Relaxed structures: P3121 AlAsO4(0001) on P-3m1 SnS2(0001)

4 cells of AlAsO4(0001) on 7 of SnS2(0001), with [2-1-10] along [5-4-10]; the film is strained by −2.2% and −2.2% in the plane and +1.4% along its normal. The learned potential PET-MAD placed the film on the substrate, for up to three pairs of terminations. DFT then relaxed up to 6 Å on each side of the interface, with the rest of the substrate held and the rest of the film rigid, and the same atoms of each slab alone.

The interface (20 Al, 20 As, 80 O, 56 S and 28 Sn atoms), relaxed in r2SCAN+rVV10:
204
Lattice="-1.832 9.5192 0 -7.3279 -6.3461 0 0 0 56" pbc="T T F"
S -7.326 -2.113 7.503
S -3.662 -2.113 7.503
S -5.494 1.06 7.503
S -1.83 1.06 7.503
S -7.326 4.234 7.503
S -3.662 4.234 7.503
S -1.83 7.407 7.503
Sn -7.326 -6.343 8.967
Sn -5.494 -3.17 8.967
Sn -7.326 0.003 8.967
Sn -3.662 0.003 8.967
Sn -5.494 3.176 8.967
Sn -1.83 3.176 8.967
Sn -3.662 6.349 8.967
S -7.328 -4.228 10.43
S -5.496 -1.055 10.43
S -1.832 -1.055 10.43
S -7.328 2.118 10.43
S -3.664 2.118 10.43
S -5.496 5.292 10.43
S -1.832 5.292 10.43
S -7.328 -2.115 13.428
S -3.664 -2.115 13.428
S -5.496 1.058 13.428
S -1.832 1.058 13.428
S -7.328 4.231 13.428
S -3.664 4.231 13.428
S -1.832 7.404 13.428
Sn -5.496 -3.173 14.891
Sn -7.328 0 14.891
Sn -3.664 0 14.891
Sn 0 0 14.891
Sn -5.496 3.173 14.891
Sn -1.832 3.173 14.891
Sn -3.664 6.346 14.891
S -7.328 -4.231 16.355
S -5.496 -1.058 16.355
S -1.832 -1.058 16.355
S -7.328 2.115 16.355
S -3.664 2.115 16.355
S -5.496 5.289 16.355
S -1.832 5.289 16.355
S -7.328 -2.115 19.356
S -3.664 -2.115 19.356
S -5.496 1.058 19.356
S -1.832 1.058 19.356
S -7.328 4.231 19.356
S -3.664 4.231 19.356
S -1.832 7.404 19.356
Sn -5.496 -3.173 20.819
Sn -7.328 0 20.819
Sn -3.664 0 20.819
Sn 0 0 20.819
Sn -5.496 3.173 20.819
Sn -1.832 3.173 20.819
Sn -3.664 6.346 20.819
S -7.328 -4.231 22.283
S -5.496 -1.058 22.283
S -1.832 -1.058 22.283
S -7.328 2.115 22.283
S -3.664 2.115 22.283
S -5.496 5.289 22.283
S -1.832 5.289 22.283
S -7.359 -2.119 25.295
S -3.69 -2.106 25.28
S -5.464 1.047 25.28
S -1.844 1 25.28
S -7.345 4.215 25.261
S -3.661 4.237 25.302
S -1.834 7.372 25.309
Sn -5.523 -3.192 26.736
Sn -7.28 0.019 26.74
Sn -1.838 3.095 26.721
Sn -5.509 3.174 26.739
Sn -3.721 6.364 26.745
Sn -3.668 -0.021 26.805
Sn -9.152 3.147 26.76
S -7.339 -4.269 28.205
S -5.523 -1.084 28.226
S -1.832 -1.084 28.24
S -7.297 2.116 28.211
S -3.654 2.124 28.21
S -5.545 5.29 28.195
S -1.837 5.27 28.16
O -3.692 5.119 30.583
Al -1.908 5.325 30.605
O -1.399 7.095 30.563
O -0.8 3.916 30.684
O -3.85 0.207 30.808
O -4.955 2.766 31.13
O -1.787 1.664 31.676
Al -3.572 1.752 31.79
As -4.531 4.272 31.777
O -5.09 -2.059 32.04
As -0.572 2.813 31.975
O -6.412 -4.284 32.149
As -4.008 -0.83 32.128
As -8.475 0.849 32.245
O -1.845 5.628 32.421
O -6.841 0.767 32.543
O -2.505 -1.302 32.697
O -5.54 5.177 32.708
O -3.35 3.517 32.799
O -1.727 8.476 33.15
O -4.269 0.661 33.189
Al -5.229 -3.656 33.407
O -7.982 -2.754 33.475
Al -1.435 -0.603 33.91
Al -2.176 4.349 33.945
Al -5.848 1.017 33.962
O -1.525 1.054 34.461
O -5.005 -2.269 34.557
O -5.892 2.616 34.576
O -2.382 5.931 34.635
O -5.512 -4.75 34.942
O -6.372 -0.031 35.217
O -2.691 3.342 35.349
O -1.871 -1.391 35.412
As -5.848 -1.514 35.787
As -2.243 1.802 35.802
As -6.819 3.398 35.755
As -3.213 6.612 35.888
O -7.254 -2.261 36.286
O -3.59 0.912 36.286
O -8.17 2.498 36.286
O -4.506 5.672 36.286
O -4.91 -1.306 37.155
O -1.246 1.867 37.155
O -5.826 3.453 37.155
O -2.162 6.626 37.155
Al -7.462 -3.26 37.71
Al -3.798 -0.087 37.71
Al -8.378 1.499 37.71
Al -4.714 4.673 37.71
O -6.001 -4.025 38.274
O -2.337 -0.852 38.274
O -6.917 0.735 38.274
O -3.253 3.908 38.274
O -8.025 -2.34 39.096
O -4.361 0.833 39.096
O -8.941 2.419 39.096
O -5.277 5.592 39.096
As -5.024 -3.649 39.596
As -1.361 -0.476 39.596
As -5.94 1.11 39.596
As -2.276 4.283 39.596
O -5.143 -2.044 40.073
O -1.48 1.129 40.073
O -6.059 2.715 40.073
O -2.396 5.888 40.073
O -5.485 -4.549 40.944
O -1.821 -1.376 40.944
O -6.401 0.21 40.944
O -2.737 3.383 40.944
Al -5.905 -1.365 41.497
Al -2.241 1.809 41.497
Al -6.821 3.395 41.497
Al -3.157 6.568 41.497
O -7.297 -2.249 42.059
O -3.633 0.924 42.059
O -8.213 2.51 42.059
O -4.549 5.683 42.059
O -4.83 -1.337 42.885
O -1.166 1.836 42.885
O -5.746 3.423 42.885
O -2.082 6.596 42.885
As -7.461 -3.281 43.382
As -3.797 -0.108 43.382
As -8.377 1.478 43.382
As -4.713 4.652 43.382
O -6.04 -4.029 43.843
O -2.377 -0.859 43.848
O -6.916 0.846 43.896
O -3.255 4.022 43.897
O -7.952 -2.429 44.727
O -4.292 0.743 44.73
O -5.345 5.44 44.733
O -1.684 8.612 44.732
Al -5.873 1.102 45.271
Al -2.206 4.276 45.271
Al -5.156 -3.842 45.356
Al -1.494 -0.672 45.359
O -5.432 -2.314 46.094
O -1.786 0.857 46.095
O -5.694 2.678 46.086
O -2.028 5.849 46.091
O -2.157 -1.862 46.498
O -7.639 4.478 46.495
O -6.415 0.093 46.583
O -2.753 3.273 46.588
As -7.021 3.12 47.219
As -3.366 6.297 47.214
O -8.138 1.9 47.39
O -4.48 5.079 47.39
As -5.763 -1.394 47.468
Al -8.069 0.052 47.481
As -2.107 1.785 47.478
Al -4.404 3.235 47.488
O -7.341 -1.456 48.119
O -3.688 1.721 48.126
O -4.497 -1.22 48.437
O -0.85 1.961 48.453
O -5.947 3.289 48.486
O -2.295 6.455 48.484

The strained slab of P3121 AlAsO4(0001) alone (20 Al, 20 As and 80 O atoms), relaxed in r2SCAN+rVV10:
120
Lattice="-1.832 9.5192 0 -7.3279 -6.3461 0 0 0 32" pbc="T T F"
O -8.676 0.674 7.018
O -3.634 5.125 7.034
O -0.829 3.892 7.161
Al -1.886 5.3 7.233
O -3.84 0.167 7.304
O -4.88 2.757 7.564
O -1.775 1.635 8.185
As -4.493 4.266 8.218
Al -3.555 1.717 8.252
As -0.569 2.792 8.463
O -6.406 -4.289 8.63
O -5.103 -2.058 8.586
As -3.995 -0.848 8.631
As -8.42 0.887 8.698
O -6.79 0.853 9.003
O -1.764 5.665 8.975
O -5.539 5.16 9.117
O -2.503 -1.337 9.211
O -3.317 3.552 9.27
O -1.721 8.503 9.582
O -4.239 0.66 9.683
Al -5.207 -3.659 9.877
O -7.977 -2.766 9.959
Al -1.418 -0.609 10.394
Al -5.815 1.017 10.452
Al -2.161 4.346 10.459
O -1.513 1.044 10.964
O -4.973 -2.319 11.09
O -5.86 2.596 11.106
O -2.396 5.923 11.145
O -7.337 4.736 11.399
O -6.368 -0.073 11.657
O -2.69 3.329 11.841
O -1.851 -1.382 11.906
As -5.839 -1.534 12.281
As -2.239 1.792 12.3
As -6.815 3.391 12.251
As -3.217 6.617 12.392
O -7.259 -2.255 12.789
O -3.595 0.918 12.789
O -8.175 2.505 12.789
O -4.511 5.678 12.789
O -4.915 -1.3 13.658
O -1.251 1.873 13.658
O -5.831 3.459 13.658
O -2.167 6.633 13.658
Al -7.467 -3.254 14.213
Al -3.803 -0.081 14.213
Al -8.383 1.506 14.213
Al -4.719 4.679 14.213
O -6.006 -4.019 14.777
O -2.342 -0.846 14.777
O -6.922 0.741 14.777
O -3.258 3.914 14.777
O -8.03 -2.334 15.599
O -4.366 0.839 15.599
O -8.946 2.425 15.599
O -5.282 5.598 15.599
As -5.029 -3.643 16.099
As -1.366 -0.47 16.099
As -5.946 1.116 16.099
As -2.281 4.289 16.099
O -5.149 -2.038 16.576
O -1.485 1.135 16.576
O -6.064 2.721 16.576
O -2.401 5.894 16.576
O -5.49 -4.543 17.447
O -1.826 -1.37 17.447
O -6.406 0.216 17.447
O -2.742 3.389 17.447
Al -5.91 -1.358 18
Al -2.246 1.815 18
Al -6.826 3.401 18
Al -3.162 6.574 18
O -7.302 -2.243 18.562
O -3.638 0.93 18.562
O -8.218 2.516 18.562
O -4.554 5.689 18.562
O -4.835 -1.331 19.388
O -1.171 1.843 19.388
O -5.751 3.429 19.388
O -2.087 6.602 19.388
As -7.467 -3.275 19.886
As -3.803 -0.102 19.886
As -8.383 1.485 19.886
As -4.719 4.658 19.886
O -6.045 -4.022 20.346
O -2.382 -0.853 20.351
O -6.921 0.852 20.399
O -3.26 4.028 20.4
O -7.957 -2.422 21.23
O -4.297 0.749 21.233
O -5.35 5.446 21.237
O -1.689 8.618 21.235
Al -5.878 1.108 21.774
Al -2.211 4.282 21.774
Al -5.161 -3.836 21.859
Al -1.5 -0.666 21.862
O -5.437 -2.308 22.597
O -1.791 0.863 22.598
O -5.699 2.684 22.59
O -2.033 5.855 22.594
O -2.162 -1.856 23.001
O -7.644 4.484 22.998
O -6.42 0.099 23.086
O -2.759 3.279 23.091
As -7.027 3.126 23.723
As -3.371 6.304 23.717
O -8.143 1.906 23.893
O -4.485 5.085 23.893
As -5.768 -1.387 23.971
Al -8.074 0.058 23.984
As -2.113 1.791 23.982
Al -4.41 3.241 23.991
O -7.346 -1.45 24.622
O -3.693 1.727 24.629
O -4.502 -1.214 24.94
O -0.855 1.967 24.957
O -5.952 3.296 24.989
O -2.3 6.461 24.987
